Relaxed structures from a DFT study of gaseous SbFBr; name: bromofluoroantimony

They can include metastable forms and fragments. An ion may have rearranged or come apart. Learned potentials proposed many of the starting structures.

The neutral form of SbFBr (1 Br, 1 F and 1 Sb atoms, doublet), relaxed in ωB97X-D3(BJ):
3
pbc="F F F"
Sb -0.538 0.537 -0.618
F -1.036 0.191 1.196
Br 1.574 -0.728 -0.578

The cation of SbFBr (1 Br, 1 F and 1 Sb atoms, charge +1, singlet), relaxed in ωB97X-D3(BJ):
3
pbc="F F F"
Sb -0.524 0.555 -0.536
F -0.961 0.12 1.214
Br 1.485 -0.674 -0.679

The anion of SbFBr (1 Br, 1 F and 1 Sb atoms, charge -1, singlet), relaxed in ωB97X-D3(BJ):
3
pbc="F F F"
Sb -0.632 0.571 -0.592
F -0.988 0.131 1.313
Br 1.62 -0.702 -0.721
